Relaxed structures: In0.0625Ga0.9375As/Al0.625Ga0.375As0.75Sb0.25 on GaAs(001)

Each layer is strained to the substrate's lattice, and an alloy is one quasirandom cell.

A superlattice of the two layers (Al17As43Ga29In2Sb5), relaxed in r2SCAN:
96
Lattice="7.9917 0 0 0 7.9917 0 0 0 34.8121" pbc="T T T"
In 7.983 0 0.691
Ga 0.023 3.999 0.737
Ga 3.973 3.997 0.702
Ga 3.998 7.99 0.675
As 5.985 3.997 2.124
As 2.09 0 2.196
As 5.895 0.001 2.202
As 2.007 3.999 2.165
Ga 2.017 2.004 3.59
Ga 5.973 2.016 3.578
Ga 2.017 5.99 3.592
Ga 5.973 5.979 3.578
As 3.998 2.008 5.018
As 7.988 1.996 4.985
As 3.998 5.986 5.019
As 7.988 5.997 4.985
Ga 3.997 0.001 6.428
Ga 7.989 0.001 6.416
Ga 3.995 3.996 6.421
Ga 7.991 3.996 6.41
As 1.995 0 7.846
As 5.995 0 7.845
As 2.008 3.996 7.824
As 5.982 3.996 7.824
Ga 5.978 5.983 9.25
Ga 2.012 2.012 9.254
Ga 5.978 2.009 9.25
Ga 2.012 5.98 9.254
As 7.988 2.081 10.625
As 7.988 5.911 10.625
As 3.998 1.992 10.705
As 3.998 5.999 10.705
Ga 3.994 0 12.149
Ga 4.005 3.996 12.123
Ga 7.979 3.996 12.12
In 0.002 0 12.152
As 1.997 3.995 13.523
As 5.991 3.995 13.572
As 2.091 0 13.667
As 5.901 7.991 13.662
Ga 2.015 2.047 15.002
Ga 5.974 2.014 15.034
Ga 2.016 5.943 15
Ga 5.973 5.976 15.034
As 0.015 2.02 16.427
As 0.016 5.969 16.425
As 3.978 2.039 16.461
As 3.977 5.95 16.459
Al 0.101 7.989 17.808
Al 3.889 7.989 17.806
Al 4.002 3.996 17.924
Al 7.984 3.996 17.893
Sb 5.986 0.009 19.334
As 1.994 3.994 19.307
As 2 7.99 19.347
As 5.996 3.993 19.353
Al 2.006 2.028 20.756
Al 2.007 5.96 20.752
Al 5.984 2.097 20.881
Ga 5.985 5.918 20.86
As 0.037 2.033 22.21
As 0.034 5.958 22.204
As 3.958 2.033 22.259
As 3.96 5.958 22.254
Al 0.091 7.988 23.561
Al 3.895 7.989 23.637
Ga 0.012 4 23.674
Ga 3.982 3.999 23.748
As 1.958 3.993 25.128
As 6.035 3.994 25.147
As 1.954 7.986 25.121
Sb 6.028 7.991 25.134
Al 1.897 2.005 26.538
Ga 1.92 5.973 26.549
Ga 6.098 2.078 26.665
Ga 6.101 5.91 26.661
As 0.052 2.033 28.14
Sb 3.962 2.03 28.12
As 0.053 5.958 28.133
Sb 3.972 5.968 28.124
Al 0.091 7.989 29.522
Al 0.034 3.998 29.632
Al 3.877 0.004 29.723
Al 3.979 3.996 29.8
As 6.028 3.991 31.114
As 1.929 0.001 31.166
Sb 6.035 0.002 31.151
As 1.971 3.995 31.156
Al 1.988 2.016 32.592
Al 1.989 5.977 32.587
Al 5.998 2.116 32.669
Ga 5.999 5.889 32.652
As 0.017 2.116 34.021
As 0.018 5.881 34.018
As 3.975 2.014 34.058
As 3.977 5.977 34.055
